Relaxed structures from a DFT study of an ordered monolayer of the thiol C4H10S (R-SH → RS* + ½ H2, R = butyl) on bare Ag(111)

They can include metastable forms, forms that only their symmetry keeps from distorting, and reference structures, such as a clean host or a free molecule. Many lattices were held, and may come from another functional. Learned potentials proposed many of the starting structures, and made any amorphous part.

A free molecule (4 C, 10 H and 1 S atoms), relaxed in rev-vdW-DF2:
15
pbc="F F F"
S 0.967 0.004 -2.961
C -0.276 0 -1.616
C 0.443 0.002 -0.271
C -0.531 -0.003 0.909
C 0.183 0 2.26
H 0.096 0.002 -3.994
H -0.914 0.891 -1.71
H -0.909 -0.896 -1.71
H 1.104 -0.881 -0.206
H 1.097 0.891 -0.205
H -1.194 0.879 0.837
H -1.187 -0.889 0.836
H 0.828 -0.887 2.369
H -0.532 -0.001 3.096
H 0.823 0.889 2.367

A slab (20 Ag, 8 C, 18 H and 2 S atoms), relaxed in rev-vdW-DF2 with the first 10 atoms held:
48
Lattice="-7.2064 2.4964 0 0 -4.9927 0 0 0 36" pbc="T T F"
Ag -2.882 -3.328 1
Ag 0 -3.328 1
Ag -4.324 -0.832 1
Ag -1.441 -0.832 1
Ag -5.765 1.664 1
Ag -1.441 -4.161 3.354
Ag -5.765 -1.664 3.354
Ag -2.883 -1.664 3.354
Ag 0 -1.664 3.354
Ag -4.324 0.832 3.354
Ag -4.327 -2.524 5.715
Ag -1.468 -2.528 5.701
Ag -5.767 -0.051 5.702
Ag -0.022 -0.043 5.718
Ag -2.904 -0.007 5.77
Ag -0.036 -3.433 8.025
Ag -5.728 1.618 7.993
Ag -4.37 -0.862 8.12
Ag -1.537 -0.868 8.077
Ag -2.869 -3.374 8.192
S -7.142 0.699 9.919
S -4.011 -2.213 10.213
H -2.175 -0.828 11.06
H -6.323 -1.139 11.262
H -3.769 -0.06 11.286
C -3.216 -1.012 11.375
C -7.06 -0.338 11.449
H -0.85 -3.297 11.569
H -5.663 0.932 12.491
C -6.685 0.536 12.641
H -0.144 -1.078 12.672
C -3.286 -1.564 12.796
H -2.632 -2.452 12.882
H -4.313 -1.923 12.997
H -1.877 -0.164 13.669
H -3.562 0.355 13.751
C -2.905 -0.527 13.858
H -6.106 -1.088 13.96
C -6.77 -0.205 13.979
H -0.59 -3.094 14.113
H -5.381 1.092 15.053
C -6.405 0.698 15.159
H -7.088 1.561 15.219
C -3.011 -1.082 15.278
H -2.34 -1.944 15.422
H -4.038 -1.422 15.492
H -2.747 -0.323 16.032
H -6.459 0.158 16.117

A slab (20 Ag, 8 C, 18 H and 2 S atoms), relaxed in rev-vdW-DF2 with the first 10 atoms held:
48
Lattice="-7.2064 2.4964 0 0 -4.9927 0 0 0 36" pbc="T T F"
Ag -2.882 -3.328 1
Ag 0 -3.328 1
Ag -4.324 -0.832 1
Ag -1.441 -0.832 1
Ag -5.765 1.664 1
Ag -1.441 -4.161 3.354
Ag -5.765 -1.664 3.354
Ag -2.883 -1.664 3.354
Ag 0 -1.664 3.354
Ag -4.324 0.832 3.354
Ag -4.329 -2.541 5.696
Ag -5.785 -0.034 5.705
Ag -2.869 -0.03 5.695
Ag -7.197 2.441 5.742
Ag -1.454 -2.524 5.756
Ag -4.32 -0.891 7.978
Ag -2.853 -3.336 8.105
Ag -7.178 -0.85 8.066
Ag -1.492 -0.858 8.117
Ag -5.745 1.614 8.117
S -0.356 -4.76 10.118
S -4.232 1.185 10.149
H -5.094 -1.608 10.725
H -1.681 -2.827 10.803
C -4.373 -2.292 11.197
H -3.391 -1.79 11.219
C -0.87 -3.405 11.265
H -7.198 -0.243 11.354
H -2.243 0.477 12.498
H -5.821 1.815 12.519
C -1.289 -3.968 12.618
C -4.842 -2.668 12.597
H -0.547 -4.711 12.962
H -4.145 -3.397 13.046
H -5.683 -0.731 13.055
H -2.149 -2.105 13.321
C -4.966 -1.44 13.505
H -3.998 -0.907 13.536
C -1.44 -2.871 13.679
H -0.472 -2.349 13.8
H -2.862 -3.959 14.929
H -6.334 -2.393 14.912
C -5.401 -1.805 14.924
C -1.905 -3.42 15.028
H -1.171 -4.128 15.446
H -4.635 -2.413 15.43
H -5.577 -0.907 15.538
H -2.047 -2.615 15.766

A slab (20 Ag, 8 C, 18 H and 2 S atoms), relaxed in rev-vdW-DF2 with the first 10 atoms held:
48
Lattice="-7.2064 2.4964 0 0 -4.9927 0 0 0 36" pbc="T T F"
Ag -2.882 -3.328 1
Ag 0 -3.328 1
Ag -4.324 -0.832 1
Ag -1.441 -0.832 1
Ag -5.765 1.664 1
Ag -1.441 -4.161 3.354
Ag -5.765 -1.664 3.354
Ag -2.883 -1.664 3.354
Ag 0 -1.664 3.354
Ag -4.324 0.832 3.354
Ag -4.335 -2.541 5.68
Ag -5.805 -0.04 5.711
Ag -2.878 -0.029 5.7
Ag -0.011 -0.043 5.737
Ag -1.461 -2.519 5.776
Ag -4.324 -0.9 7.971
Ag -2.877 -3.361 8.107
Ag -1.492 -0.859 8.148
Ag -7.191 -0.847 8.115
Ag -5.778 1.622 8.053
S -4.371 1.38 10.125
S -0.417 -4.751 10.18
H -1.554 -2.654 10.7
H -5.098 -1.379 10.738
H -3.327 -1.55 10.902
C -4.295 -2.041 11.096
C -1.253 -3.535 11.286
H -2.166 -4.02 11.67
H -6.619 -0.162 11.965
C -0.312 -3.12 12.41
C -4.471 -2.338 12.581
H -5.488 -2.739 12.742
H -1.205 -1.204 12.813
H -3.777 -3.142 12.887
H -7.191 -1.519 12.969
H -3.255 -0.67 13.227
H -4.976 -0.326 13.196
C -0.981 -2.134 13.368
C -4.243 -1.103 13.459
H -1.95 -2.553 13.686
H -6.381 1.103 14.364
C -0.16 -1.814 14.616
C -4.331 -1.416 14.953
H -5.319 -1.826 15.218
H -7.194 -0.224 15.22
H -3.574 -2.161 15.252
H -0.682 -1.081 15.255
H -4.172 -0.511 15.563

A slab (12 Ag, 4 C, 9 H and 1 S atoms), relaxed in rev-vdW-DF2 with the first 6 atoms held:
26
Lattice="-4.3238 2.4964 0 0 -4.9927 0 0 0 36" pbc="T T F"
Ag 0 -3.328 1
Ag -1.441 -0.832 1
Ag -2.882 1.664 1
Ag -2.883 -1.664 3.354
Ag 0 -1.664 3.354
Ag -1.441 0.832 3.354
Ag -1.455 -2.491 5.713
Ag -0.017 -0.022 5.741
Ag -2.874 0.027 5.75
Ag -0.004 -3.335 7.996
Ag -1.434 -0.808 8.139
Ag -2.916 1.646 8.163
S -1.897 -2.228 10.179
H -3.694 -0.614 10.543
C -3.111 -1.278 11.2
H -0.15 -0.446 11.333
H -2.504 -0.632 11.857
C -4.025 -2.189 12.007
H -0.539 -4.065 12.38
H -2.503 -3.491 12.812
C -3.344 -2.88 13.187
H -0.42 -2.042 13.328
H -2.901 -2.116 13.851
C -4.306 1.229 13.976
H -0.815 -0.675 14.392
H -3.802 0.723 14.815

A slab (12 Ag, 4 C, 9 H and 1 S atoms), relaxed in rev-vdW-DF2 with the first 6 atoms held:
26
Lattice="-4.3238 2.4964 0 0 -4.9927 0 0 0 36" pbc="T T F"
Ag 0 -3.328 1
Ag -1.441 -0.832 1
Ag -2.882 1.664 1
Ag -2.883 -1.664 3.354
Ag 0 -1.664 3.354
Ag -1.441 0.832 3.354
Ag -0.011 -4.971 5.741
Ag -1.432 -2.49 5.716
Ag -2.866 -0.024 5.748
Ag -2.89 1.661 7.998
Ag -4.31 -0.862 8.14
Ag -1.444 -0.802 8.158
S -0.949 -2.221 10.178
H -2.965 0.998 10.543
C -3.839 0.848 11.196
H -0.224 -4.609 11.294
H -3.602 0.005 11.867
C -4.155 2.11 11.985
H -3.198 -2.49 12.378
H -1.76 -0.983 12.748
C -0.804 -0.596 13.143
H -1.445 -3.514 13.265
H -0.408 -1.376 13.818
C -1.057 -4.303 13.927
H -0.123 -3.927 14.381
H -1.787 0.537 14.738

A slab (12 Ag, 4 C, 9 H and 1 S atoms), relaxed in rev-vdW-DF2 with the first 6 atoms held:
26
Lattice="-4.3238 2.4964 0 0 -4.9927 0 0 0 36" pbc="T T F"
Ag 0 -3.328 1
Ag -1.441 -0.832 1
Ag -2.882 1.664 1
Ag -2.883 -1.664 3.354
Ag 0 -1.664 3.354
Ag -1.441 0.832 3.354
Ag -2.885 -0.018 5.709
Ag -1.418 -2.497 5.75
Ag -0.03 -0.001 5.751
Ag -2.889 1.648 7.998
Ag -0.034 -3.31 8.148
Ag -1.418 -0.817 8.152
S -2.893 -0.971 10.198
H -2.008 -3.762 10.755
H -3.79 1.176 10.914
C -2.856 0.629 11.124
C -2.704 0.361 12.617
H -1.795 -0.246 12.789
H -3.558 -0.245 12.973
H -1.767 -2.733 13.052
H -3.52 -2.729 13.252
C -2.613 -3.337 13.429
C -2.442 1.391 14.924
H -1.533 0.795 15.117
H -3.3 0.828 15.327
H -2.355 -2.664 15.495

A slab (28 Ag, 8 C, 18 H and 2 S atoms), relaxed in rev-vdW-DF2 with the first 14 atoms held:
56
Lattice="-10.089 -2.4964 0 0 -4.9927 0 0 0 36" pbc="T T F"
Ag -7.206 -5.825 1
Ag -4.324 -5.825 1
Ag -8.648 -3.328 1
Ag -5.765 -3.328 1
Ag -2.882 -3.328 1
Ag 0 -3.328 1
Ag -1.441 -0.832 1
Ag -8.648 -6.657 3.354
Ag -7.206 -4.161 3.354
Ag -4.324 -4.161 3.354
Ag -1.441 -4.161 3.354
Ag -5.765 -1.664 3.354
Ag -2.883 -1.664 3.354
Ag 0 -1.664 3.354
Ag -8.677 -5.031 5.742
Ag -5.798 -4.995 5.718
Ag -2.89 -5.012 5.7
Ag -7.209 -2.488 5.745
Ag -4.371 -2.525 5.72
Ag -1.442 -2.489 5.743
Ag -0.03 -0.01 5.714
Ag -4.316 -5.86 8.021
Ag -8.668 -3.349 8.004
Ag -2.928 -3.348 8.009
Ag -0.008 -3.316 8.147
Ag -1.505 -0.87 8.147
Ag -7.249 -5.869 8.156
Ag -5.762 -3.327 8.155
S -6.123 -4.827 10.155
S -0.629 -4.671 10.185
H -2.639 -3.265 10.368
H -8.111 -3.478 10.649
C -1.943 -3.738 11.089
C -7.378 -4.033 11.259
H -8.638 -5.767 11.51
H -3.237 -5.418 11.475
H -1.428 -2.915 11.614
H -6.823 -3.29 11.86
C -2.717 -4.629 12.049
C -8.071 -5.06 12.144
H -4.415 -3.302 12.155
H -9.773 -3.809 12.605
H -7.313 -5.659 12.682
H -2.014 -5.142 12.733
C -3.74 -3.826 12.858
H -5.063 -5.513 13.232
C -9.014 -4.397 13.154
H -3.219 -3.04 13.436
H -0.182 -3.653 13.486
C -4.554 -4.714 13.798
H -8.446 -3.667 13.762
C -9.692 -5.416 14.071
H -5.323 -4.138 14.338
H -3.906 -5.197 14.548
H -8.946 -5.98 14.656
H -0.29 -2.434 14.782

A slab (28 Ag, 8 C, 18 H and 2 S atoms), relaxed in rev-vdW-DF2 with the first 14 atoms held:
56
Lattice="-10.089 -2.4964 0 0 -4.9927 0 0 0 36" pbc="T T F"
Ag -7.206 -5.825 1
Ag -4.324 -5.825 1
Ag -8.648 -3.328 1
Ag -5.765 -3.328 1
Ag -2.882 -3.328 1
Ag 0 -3.328 1
Ag -1.441 -0.832 1
Ag -8.648 -6.657 3.354
Ag -7.206 -4.161 3.354
Ag -4.324 -4.161 3.354
Ag -1.441 -4.161 3.354
Ag -5.765 -1.664 3.354
Ag -2.883 -1.664 3.354
Ag 0 -1.664 3.354
Ag -8.677 -5.002 5.709
Ag -5.762 -4.983 5.748
Ag -2.926 -5.021 5.729
Ag -0.008 -4.988 5.732
Ag -7.238 -2.535 5.734
Ag -4.357 -2.501 5.721
Ag -1.454 -2.513 5.703
Ag -7.222 -5.847 7.991
Ag -2.878 -3.365 8.038
Ag -1.48 -0.853 8.036
Ag -0.062 -3.374 8.12
Ag -8.673 -3.305 8.132
Ag -4.306 -5.834 8.155
Ag -5.817 -3.37 8.162
S -9.2 -4.734 10.136
S -4.783 -2.276 10.191
H -6.428 -5.49 10.543
H -1.257 -1.122 10.582
C -5.963 -6.246 11.197
H -1.625 -3.506 11.158
H -7.551 -2.713 11.181
C -0.511 -1.664 11.192
H -5.323 -5.704 11.915
C -1.148 -2.846 11.91
C -7.021 -2.077 11.915
H -0.077 -0.943 11.905
H -7.778 -6.363 12.306
H -0.354 -3.446 12.396
H -2.96 -1.809 12.461
H -5.748 -3.65 12.669
H -3.342 -4.258 12.89
C -2.183 -2.421 12.953
H -8.169 -4.318 13.083
C -6.489 -2.933 13.061
C -2.83 -3.625 13.633
H -1.699 -1.775 13.708
C -7.608 -3.681 13.787
H -5.945 -2.287 13.776
H -2.075 -4.247 14.14
H -8.324 -2.976 14.242
H -3.574 -3.316 14.384
H -7.218 -4.328 14.588

A slab (28 Ag, 8 C, 18 H and 2 S atoms), relaxed in rev-vdW-DF2 with the first 14 atoms held:
56
Lattice="-10.089 -2.4964 0 0 -4.9927 0 0 0 36" pbc="T T F"
Ag -7.206 -5.825 1
Ag -4.324 -5.825 1
Ag -8.648 -3.328 1
Ag -5.765 -3.328 1
Ag -2.882 -3.328 1
Ag 0 -3.328 1
Ag -1.441 -0.832 1
Ag -8.648 -6.657 3.354
Ag -7.206 -4.161 3.354
Ag -4.324 -4.161 3.354
Ag -1.441 -4.161 3.354
Ag -5.765 -1.664 3.354
Ag -2.883 -1.664 3.354
Ag 0 -1.664 3.354
Ag -8.674 -4.994 5.734
Ag -5.777 -4.994 5.741
Ag -2.932 -5.019 5.72
Ag -7.236 -2.52 5.746
Ag -4.354 -2.498 5.712
Ag -1.445 -2.526 5.719
Ag -0.013 -0.017 5.703
Ag -2.871 -3.391 8.033
Ag -1.486 -0.879 8.03
Ag -7.227 -5.807 8.055
Ag -8.709 -3.382 8.149
Ag -5.82 -3.335 8.12
Ag -0.051 -3.341 8.086
Ag -4.359 -5.798 8.151
S -4.442 -2.445 10.084
S -9.168 -6.871 10.163
H -1.413 -3.978 10.744
H -1.282 -1.49 10.763
H -6.78 -4.111 11.016
H -6.515 -1.638 11.068
C -0.577 -4.493 11.245
C -5.704 -2.292 11.424
C -0.986 -0.905 11.658
C -6.248 -3.642 11.867
H -3.03 -5.399 12.142
H -5.409 -4.314 12.127
H -0.31 -3.901 12.137
H -0.123 -1.432 12.106
H -5.185 -1.784 12.254
H -2.835 -2.905 12.476
H -8.281 -5.357 12.656
C -2.152 -0.843 12.655
H -8.026 -2.827 12.775
C -7.205 -3.509 13.056
C -2.523 -2.195 13.258
H -1.889 -5.135 13.469
C -7.776 -4.854 13.499
H -1.668 -2.636 13.796
H -6.98 -5.528 13.854
H -6.677 -3.03 13.902
H -3.352 -2.097 13.978
H -8.506 -4.736 14.317
